Relaxed crystal structures

Cd3MnS4 (P3m1), relaxed in r2SCAN:
{"group": "P3m1", "cell": {"a": 4.108, "c": 13.378}, "sites": [["Mn", "1b", "1/3", "2/3", 0], ["S", "1b", "1/3", "2/3", 0.1809], ["Cd", "1c", "2/3", "1/3", 0.2472], ["S", "1c", "2/3", "1/3", 0.4374], ["Cd", "1b", "1/3", "2/3", 0.5032], ["S", "1b", "1/3", "2/3", 0.6934], ["Cd", "1c", "2/3", "1/3", 0.7596], ["S", "1c", "2/3", "1/3", 0.9503]]}

Tl4MnS3 (P3m1), relaxed in r2SCAN:
{"group": "P3m1", "cell": {"a": 4.101, "c": 32.408}, "sites": [["S", "1a", 0, 0, 0], ["Mn", "1b", "1/3", "2/3", 0.0128], ["Mn", "1a", 0, 0, 0.0759], ["S", "1b", "1/3", "2/3", 0.0898], ["Tl", "1c", "2/3", "1/3", 0.192], ["S", "1a", 0, 0, 0.2451], ["Tl", "1b", "1/3", "2/3", 0.2972], ["Tl", "1c", "2/3", "1/3", 0.3949], ["S", "1a", 0, 0, 0.4477], ["Tl", "1b", "1/3", "2/3", 0.4999], ["Tl", "1c", "2/3", "1/3", 0.5978], ["S", "1a", 0, 0, 0.6506], ["Tl", "1b", "1/3", "2/3", 0.7028], ["Tl", "1c", "2/3", "1/3", 0.8002], ["S", "1a", 0, 0, 0.8529], ["Tl", "1b", "1/3", "2/3", 0.9052]]}

MnZnSi2As4 (Pmc21), relaxed in r2SCAN:
{"group": "Pmc2_1", "cell": {"a": 3.833, "b": 14.025, "c": 6.505}, "sites": [["Mn", "2a", 0, 0.0833, 0], ["As", "2a", 0, 0.0905, 0.3873], ["Si", "2b", 0.5, 0.178, 0.4974], ["As", "2b", 0.5, 0.1778, 0.8623], ["Si", "2b", 0.5, 0.3324, -0.0002], ["As", "2b", 0.5, 0.3331, 0.3647], ["Zn", "2a", 0, 0.4149, 0.5056], ["As", "2a", 0, 0.4185, 0.8823]]}

MnGe5As2 (P3m1), relaxed in r2SCAN:
{"group": "P3m1", "cell": {"a": 4.002, "c": 26.616}, "sites": [["As", "1a", 0, 0, 0], ["Mn", "1b", "1/3", "2/3", 0.0324], ["Mn", "1a", 0, 0, 0.0951], ["As", "1b", "1/3", "2/3", 0.1274], ["Ge", "1b", "1/3", "2/3", 0.2194], ["Ge", "1c", "2/3", "1/3", 0.2498], ["Ge", "1c", "2/3", "1/3", 0.3427], ["As", "1a", 0, 0, 0.3818], ["As", "1c", "2/3", "1/3", 0.4992], ["Ge", "1a", 0, 0, 0.5385], ["Ge", "1a", 0, 0, 0.6309], ["Ge", "1b", "1/3", "2/3", 0.6616], ["Ge", "1b", "1/3", "2/3", 0.7542], ["Ge", "1c", "2/3", "1/3", 0.7852], ["Ge", "1c", "2/3", "1/3", 0.8778], ["Ge", "1a", 0, 0, 0.9083]]}

Tl4Ca3Mn2S7 (P3m1), relaxed in r2SCAN:
{"group": "P3m1", "cell": {"a": 4.06, "c": 29.328}, "sites": [["S", "1a", 0, 0, 0], ["Mn", "1b", "1/3", "2/3", 0.0153], ["Mn", "1a", 0, 0, 0.0847], ["S", "1b", "1/3", "2/3", 0.1], ["Tl", "1a", 0, 0, 0.2093], ["S", "1c", "2/3", "1/3", 0.2691], ["Ca", "1b", "1/3", "2/3", 0.3241], ["S", "1a", 0, 0, 0.3791], ["Tl", "1c", "2/3", "1/3", 0.4388], ["Tl", "1b", "1/3", "2/3", 0.5498], ["S", "1a", 0, 0, 0.6094], ["Ca", "1c", "2/3", "1/3", 0.6643], ["S", "1b", "1/3", "2/3", 0.7201], ["Ca", "1a", 0, 0, 0.7759], ["S", "1c", "2/3", "1/3", 0.8308], ["Tl", "1b", "1/3", "2/3", 0.8906]]}

Tl4Mg3Mn2S7 (P3m1), relaxed in r2SCAN:
{"group": "P3m1", "cell": {"a": 3.88, "c": 29.551}, "sites": [["S", "1a", 0, 0, 0], ["Mn", "1b", "1/3", "2/3", 0.0207], ["Mn", "1a", 0, 0, 0.0844], ["S", "1b", "1/3", "2/3", 0.1051], ["Tl", "1a", 0, 0, 0.2218], ["S", "1c", "2/3", "1/3", 0.2842], ["Mg", "1b", "1/3", "2/3", 0.3322], ["S", "1a", 0, 0, 0.3802], ["Tl", "1c", "2/3", "1/3", 0.4426], ["Tl", "1b", "1/3", "2/3", 0.5638], ["S", "1a", 0, 0, 0.6261], ["Mg", "1c", "2/3", "1/3", 0.6739], ["S", "1b", "1/3", "2/3", 0.7235], ["Mg", "1a", 0, 0, 0.7732], ["S", "1c", "2/3", "1/3", 0.8209], ["Tl", "1b", "1/3", "2/3", 0.8834]]}

Tl4Ca3Mn2S7 (P3m1), relaxed in r2SCAN:
{"group": "P3m1", "cell": {"a": 4.048, "c": 29.756}, "sites": [["S", "1a", 0, 0, 0], ["Mn", "1b", "1/3", "2/3", 0.0164], ["Mn", "1a", 0, 0, 0.0832], ["S", "1b", "1/3", "2/3", 0.0997], ["Tl", "1c", "2/3", "1/3", 0.2136], ["S", "1a", 0, 0, 0.2728], ["Ca", "1b", "1/3", "2/3", 0.3271], ["S", "1c", "2/3", "1/3", 0.3814], ["Tl", "1a", 0, 0, 0.4405], ["Tl", "1c", "2/3", "1/3", 0.5501], ["S", "1b", "1/3", "2/3", 0.6091], ["Ca", "1a", 0, 0, 0.6634], ["S", "1c", "2/3", "1/3", 0.7185], ["Ca", "1b", "1/3", "2/3", 0.7736], ["S", "1a", 0, 0, 0.8278], ["Tl", "1c", "2/3", "1/3", 0.8869]]}

Tl4Ca3Mn2S7 (P-3m1), relaxed in r2SCAN:
{"group": "P-3m1", "cell": {"a": 3.935, "c": 29.525}, "sites": [["Ca", "1a", 0, 0, 0], ["S", "2d", "1/3", "2/3", 0.0567], ["Mn", "2d", "2/3", "1/3", 0.1043], ["S", "2c", 0, 0, 0.1518], ["Ca", "2d", "1/3", "2/3", 0.2086], ["S", "2d", "2/3", "1/3", 0.2645], ["Tl", "2c", 0, 0, 0.3252], ["Tl", "2d", "1/3", "2/3", 0.4399], ["S", "1b", 0, 0, 0.5]]}
